Relaxed surfaces of NiGa3Cu12 (Im-3m)

Miller indices refer to the conventional cell with roughly a = 7.3 Å. A slab's termination, or an adsorbate's site, needn't be the most stable one. Unless it was free, the lattice is the bulk crystal's, which may come from another functional.

A (111) slab (48 Cu, 12 Ga and 4 Ni atoms), relaxed in RPBE:
64
Lattice="10.5115 0 0 5.2558 9.1032 0 0 0 20.6211" pbc="T T F"
Ga 10.512 3.04 6.89
Ga 7.889 7.583 6.89
Ga 13.134 7.583 6.89
Cu 1.308 0.755 7.08
Cu 3.963 0.77 7.103
Cu 6.549 0.77 7.103
Cu 9.204 0.755 7.08
Cu 2.648 3.047 7.103
Cu 7.863 3.047 7.103
Cu 3.941 5.286 7.103
Cu 6.571 5.286 7.103
Cu 9.197 5.31 7.139
Cu 11.826 5.31 7.139
Cu 5.256 7.593 7.08
Cu 10.512 7.586 7.139
Ni 5.256 3.034 7.242
Ga 2.612 1.508 9.214
Cu 5.256 1.512 9.248
Ga 7.899 1.508 9.214
Cu 3.937 3.796 9.248
Cu 6.574 3.796 9.248
Cu 9.224 3.81 9.24
Cu 11.799 3.81 9.24
Ga 5.256 6.087 9.214
Cu 7.912 6.083 9.24
Ni 10.512 6.069 9.218
Cu 13.111 6.083 9.24
Cu 9.199 8.313 9.24
Cu 11.824 8.313 9.24
Cu 10.512 1.503 9.267
Cu 6.557 8.352 9.267
Cu 14.466 8.352 9.267
Ni 0 0 11.403
Cu 3.937 2.273 11.373
Cu 6.574 2.273 11.373
Cu 9.224 2.259 11.381
Cu 11.799 2.259 11.381
Cu 5.256 4.557 11.373
Ga 7.899 4.561 11.407
Cu 10.512 4.566 11.355
Ga 13.124 4.561 11.407
Cu 9.21 6.82 11.355
Cu 11.813 6.82 11.355
Cu 6.568 6.859 11.381
Cu 14.455 6.859 11.381
Cu 7.855 9.089 11.381
Ga 10.512 9.085 11.407
Cu 13.168 9.089 11.381
Ni 5.256 3.034 13.38
Cu 1.314 0.759 13.482
Cu 3.941 0.782 13.519
Cu 6.571 0.782 13.519
Cu 9.197 0.759 13.482
Cu 2.648 3.022 13.519
Cu 7.863 3.022 13.519
Cu 3.963 5.299 13.519
Cu 6.549 5.299 13.519
Cu 9.204 5.314 13.541
Cu 11.819 5.314 13.541
Cu 5.256 7.586 13.482
Cu 10.512 7.579 13.541
Ga 10.512 3.029 13.731
Ga 7.879 7.589 13.731
Ga 13.145 7.589 13.731

A (111) slab with H added as an adsorbate (48 Cu, 12 Ga, 1 H and 4 Ni atoms), relaxed in RPBE with the first 32 atoms held:
65
Lattice="10.5115 0 0 5.2558 9.1032 0 0 0 20.6211" pbc="T T F"
Ga 10.512 3.04 5.64
Ga 7.889 7.583 5.64
Ga 13.134 7.583 5.64
Cu 1.308 0.755 5.83
Cu 9.204 0.755 5.83
Cu 5.256 7.593 5.83
Cu 3.963 0.77 5.853
Cu 6.549 0.77 5.853
Cu 2.648 3.047 5.853
Cu 7.863 3.047 5.853
Cu 3.941 5.286 5.853
Cu 6.571 5.286 5.853
Cu 9.197 5.31 5.889
Cu 11.826 5.31 5.889
Cu 10.512 7.586 5.889
Ni 5.256 3.034 5.992
Ga 2.612 1.508 7.964
Cu 5.256 1.512 7.998
Ga 7.899 1.508 7.964
Cu 10.512 1.503 8.017
Cu 3.937 3.796 7.998
Cu 6.574 3.796 7.998
Cu 9.224 3.81 7.99
Cu 11.799 3.81 7.99
Ga 5.256 6.087 7.964
Cu 7.912 6.083 7.99
Ni 10.512 6.069 7.968
Cu 13.111 6.083 7.99
Cu 9.199 8.313 7.99
Cu 11.824 8.313 7.99
Cu 6.557 8.352 8.017
Cu 14.466 8.352 8.017
Cu 3.94 2.281 10.139
Cu 6.571 2.281 10.139
Cu 9.223 2.258 10.133
Cu 11.8 2.258 10.133
Cu 5.256 4.562 10.108
Cu 10.512 4.568 10.109
Cu 9.211 6.827 10.102
Cu 11.812 6.827 10.102
Cu 7.85 9.083 10.137
Cu 13.173 9.083 10.137
Ni 10.512 0.002 10.151
Ga 7.885 4.563 10.185
Ga 13.138 4.563 10.185
Cu 6.562 6.849 10.156
Cu 14.461 6.849 10.156
Ga 10.512 9.098 10.165
Cu 1.314 0.768 12.237
Cu 9.198 0.768 12.237
Ni 5.256 3.063 12.189
Cu 5.256 7.627 12.238
Cu 3.942 0.786 12.264
Cu 6.57 0.786 12.264
Cu 2.626 3.019 12.276
Cu 7.885 3.019 12.276
Cu 3.96 5.317 12.328
Cu 6.551 5.317 12.328
Cu 9.205 5.326 12.296
Cu 11.818 5.326 12.296
Cu 10.512 7.589 12.296
Ga 10.512 3.038 12.492
Ga 7.877 7.593 12.491
Ga 13.146 7.593 12.491
H 5.256 4.39 13.154

A (111) slab with H added as an adsorbate (48 Cu, 12 Ga, 1 H and 4 Ni atoms), relaxed in RPBE with the first 32 atoms held:
65
Lattice="10.5115 0 0 5.2558 9.1032 0 0 0 20.6211" pbc="T T F"
Ga 10.512 3.04 5.64
Ga 7.889 7.583 5.64
Ga 13.134 7.583 5.64
Cu 1.308 0.755 5.83
Cu 9.204 0.755 5.83
Cu 5.256 7.593 5.83
Cu 3.963 0.77 5.853
Cu 6.549 0.77 5.853
Cu 2.648 3.047 5.853
Cu 7.863 3.047 5.853
Cu 3.941 5.286 5.853
Cu 6.571 5.286 5.853
Cu 9.197 5.31 5.889
Cu 11.826 5.31 5.889
Cu 10.512 7.586 5.889
Ni 5.256 3.034 5.992
Ga 2.612 1.508 7.964
Cu 5.256 1.512 7.998
Ga 7.899 1.508 7.964
Cu 10.512 1.503 8.017
Cu 3.937 3.796 7.998
Cu 6.574 3.796 7.998
Cu 9.224 3.81 7.99
Cu 11.799 3.81 7.99
Ga 5.256 6.087 7.964
Cu 7.912 6.083 7.99
Ni 10.512 6.069 7.968
Cu 13.111 6.083 7.99
Cu 9.199 8.313 7.99
Cu 11.824 8.313 7.99
Cu 6.557 8.352 8.017
Cu 14.466 8.352 8.017
Ni 0.002 0.001 10.15
Cu 3.946 2.278 10.144
Cu 6.575 2.273 10.127
Cu 11.787 2.255 10.135
Cu 5.256 4.558 10.127
Cu 10.52 4.567 10.105
Cu 9.215 6.827 10.105
Cu 11.817 6.823 10.11
Cu 14.459 6.863 10.137
Cu 7.847 9.081 10.135
Cu 13.173 9.09 10.138
Cu 9.205 2.269 10.161
Ga 7.897 4.56 10.165
Ga 13.132 4.558 10.169
Cu 6.568 6.837 10.162
Ga 10.513 9.095 10.169
Cu 1.313 0.758 12.233
Cu 9.205 0.755 12.239
Ni 5.259 3.037 12.193
Cu 5.256 7.595 12.239
Cu 3.936 0.78 12.263
Cu 6.575 0.755 12.269
Cu 2.643 3.02 12.263
Cu 7.867 3.014 12.326
Cu 3.94 5.317 12.269
Cu 6.543 5.307 12.325
Cu 9.227 5.327 12.279
Cu 11.822 5.312 12.302
Cu 10.511 7.583 12.302
Ga 10.503 3.028 12.493
Ga 7.873 7.583 12.494
Ga 13.145 7.59 12.497
H 6.441 3.72 13.129

A (111) slab with H added as an adsorbate (48 Cu, 12 Ga, 1 H and 4 Ni atoms), relaxed in RPBE with the first 32 atoms held:
65
Lattice="10.5115 0 0 5.2558 9.1032 0 0 0 20.6211" pbc="T T F"
Ga 10.512 3.04 5.64
Ga 7.889 7.583 5.64
Ga 13.134 7.583 5.64
Cu 1.308 0.755 5.83
Cu 9.204 0.755 5.83
Cu 5.256 7.593 5.83
Cu 3.963 0.77 5.853
Cu 6.549 0.77 5.853
Cu 2.648 3.047 5.853
Cu 7.863 3.047 5.853
Cu 3.941 5.286 5.853
Cu 6.571 5.286 5.853
Cu 9.197 5.31 5.889
Cu 11.826 5.31 5.889
Cu 10.512 7.586 5.889
Ni 5.256 3.034 5.992
Ga 2.612 1.508 7.964
Cu 5.256 1.512 7.998
Ga 7.899 1.508 7.964
Cu 10.512 1.503 8.017
Cu 3.937 3.796 7.998
Cu 6.574 3.796 7.998
Cu 9.224 3.81 7.99
Cu 11.799 3.81 7.99
Ga 5.256 6.087 7.964
Cu 7.912 6.083 7.99
Ni 10.512 6.069 7.968
Cu 13.111 6.083 7.99
Cu 9.199 8.313 7.99
Cu 11.824 8.313 7.99
Cu 6.557 8.352 8.017
Cu 14.466 8.352 8.017
Cu 3.931 2.27 10.116
Cu 6.58 2.27 10.116
Cu 9.224 2.258 10.146
Cu 11.799 2.258 10.146
Cu 5.256 4.564 10.116
Cu 10.512 4.565 10.108
Cu 9.209 6.821 10.108
Cu 11.814 6.821 10.108
Cu 6.568 6.859 10.146
Cu 14.455 6.859 10.146
Cu 7.856 9.089 10.146
Cu 13.167 9.089 10.146
Ni 0 0 10.151
Ga 7.886 4.553 10.184
Ga 13.137 4.553 10.184
Ga 10.512 9.101 10.184
Ni 5.256 3.034 12.149
Cu 1.309 0.756 12.237
Cu 9.203 0.756 12.237
Cu 5.256 7.592 12.237
Cu 3.941 0.783 12.291
Cu 6.571 0.783 12.291
Cu 2.648 3.021 12.291
Cu 7.863 3.021 12.291
Cu 3.964 5.299 12.291
Cu 6.548 5.299 12.291
Cu 9.204 5.314 12.299
Cu 11.819 5.314 12.299
Cu 10.512 7.578 12.299
Ga 10.512 3.031 12.493
Ga 7.88 7.588 12.493
Ga 13.143 7.588 12.493
H 5.256 3.034 13.631

A (111) slab with CH3 added as an adsorbate (1 C, 48 Cu, 12 Ga, 3 H and 4 Ni atoms), relaxed in RPBE with the first 32 atoms held:
68
Lattice="10.5115 0 0 5.2558 9.1032 0 0 0 20.6211" pbc="T T F"
Ga 10.512 3.04 5.64
Ga 7.889 7.583 5.64
Ga 13.134 7.583 5.64
Cu 1.308 0.755 5.83
Cu 9.204 0.755 5.83
Cu 5.256 7.593 5.83
Cu 3.963 0.77 5.853
Cu 6.549 0.77 5.853
Cu 2.648 3.047 5.853
Cu 7.863 3.047 5.853
Cu 3.941 5.286 5.853
Cu 6.571 5.286 5.853
Cu 9.197 5.31 5.889
Cu 11.826 5.31 5.889
Cu 10.512 7.586 5.889
Ni 5.256 3.034 5.992
Ga 2.612 1.508 7.964
Cu 5.256 1.512 7.998
Ga 7.899 1.508 7.964
Cu 10.512 1.503 8.017
Cu 3.937 3.796 7.998
Cu 6.574 3.796 7.998
Cu 9.224 3.81 7.99
Cu 11.799 3.81 7.99
Ga 5.256 6.087 7.964
Cu 7.912 6.083 7.99
Ni 10.512 6.069 7.968
Cu 13.111 6.083 7.99
Cu 9.199 8.313 7.99
Cu 11.824 8.313 7.99
Cu 6.557 8.352 8.017
Cu 14.466 8.352 8.017
Ni 0 0 10.145
Cu 9.222 2.256 10.135
Cu 11.801 2.256 10.135
Cu 10.511 4.564 10.104
Cu 9.208 6.821 10.104
Cu 11.815 6.821 10.104
Cu 6.565 6.859 10.135
Cu 14.458 6.859 10.135
Cu 7.854 9.092 10.135
Cu 13.169 9.092 10.135
Cu 3.953 2.282 10.158
Cu 6.559 2.282 10.158
Cu 5.256 4.539 10.158
Ga 7.888 4.554 10.166
Ga 13.135 4.554 10.166
Ga 10.512 9.098 10.166
Cu 1.306 0.754 12.23
Cu 9.205 0.754 12.23
Cu 5.256 7.595 12.23
Cu 3.93 0.764 12.261
Cu 6.581 0.764 12.262
Cu 2.626 3.022 12.262
Cu 7.885 3.021 12.261
Cu 3.952 5.318 12.261
Cu 6.559 5.318 12.262
Cu 9.207 5.315 12.289
Cu 11.816 5.315 12.289
Cu 10.512 7.576 12.289
Ni 5.256 3.034 12.382
Ga 10.511 3.03 12.492
Ga 7.88 7.588 12.492
Ga 13.143 7.588 12.492
C 5.256 3.034 14.354
H 5.281 2 14.723
H 4.347 3.529 14.723
H 6.139 3.574 14.723

A (111) slab with CH3 added as an adsorbate (1 C, 48 Cu, 12 Ga, 3 H and 4 Ni atoms), relaxed in RPBE with the first 32 atoms held:
68
Lattice="10.5115 0 0 5.2558 9.1032 0 0 0 20.6211" pbc="T T F"
Ga 10.512 3.04 5.64
Ga 7.889 7.583 5.64
Ga 13.134 7.583 5.64
Cu 1.308 0.755 5.83
Cu 9.204 0.755 5.83
Cu 5.256 7.593 5.83
Cu 3.963 0.77 5.853
Cu 6.549 0.77 5.853
Cu 2.648 3.047 5.853
Cu 7.863 3.047 5.853
Cu 3.941 5.286 5.853
Cu 6.571 5.286 5.853
Cu 9.197 5.31 5.889
Cu 11.826 5.31 5.889
Cu 10.512 7.586 5.889
Ni 5.256 3.034 5.992
Ga 2.612 1.508 7.964
Cu 5.256 1.512 7.998
Ga 7.899 1.508 7.964
Cu 10.512 1.503 8.017
Cu 3.937 3.796 7.998
Cu 6.574 3.796 7.998
Cu 9.224 3.81 7.99
Cu 11.799 3.81 7.99
Ga 5.256 6.087 7.964
Cu 7.912 6.083 7.99
Ni 10.512 6.069 7.968
Cu 13.111 6.083 7.99
Cu 9.199 8.313 7.99
Cu 11.824 8.313 7.99
Cu 6.557 8.352 8.017
Cu 14.466 8.352 8.017
Ni 10.509 0.001 10.141
Cu 9.237 2.254 10.129
Cu 10.503 4.566 10.097
Cu 9.205 6.823 10.111
Cu 11.809 6.827 10.098
Cu 6.563 6.866 10.127
Cu 7.847 9.09 10.127
Cu 13.178 9.079 10.129
Cu 1.317 2.272 10.172
Cu 3.946 2.278 10.151
Cu 6.548 2.288 10.167
Cu 5.256 4.546 10.151
Ga 7.894 4.554 10.157
Ga 13.131 4.556 10.167
Cu 3.946 6.827 10.171
Ga 10.515 9.093 10.157
Cu 1.304 0.75 12.232
Cu 3.932 0.725 12.237
Cu 9.198 0.758 12.227
Cu 6.593 5.335 12.237
Cu 5.258 7.598 12.232
Cu 6.577 0.772 12.257
Cu 2.656 3.022 12.331
Ni 5.241 3.042 12.272
Cu 7.875 3.021 12.256
Cu 3.966 5.293 12.33
Cu 9.203 5.311 12.3
Cu 11.788 5.332 12.26
Cu 10.514 7.58 12.301
Ga 10.515 3.027 12.482
Ga 7.876 7.59 12.498
Ga 13.147 7.586 12.483
C 4.185 3.651 13.983
H 5.105 3.117 14.314
H 3.336 3.12 14.45
H 4.222 4.65 14.451
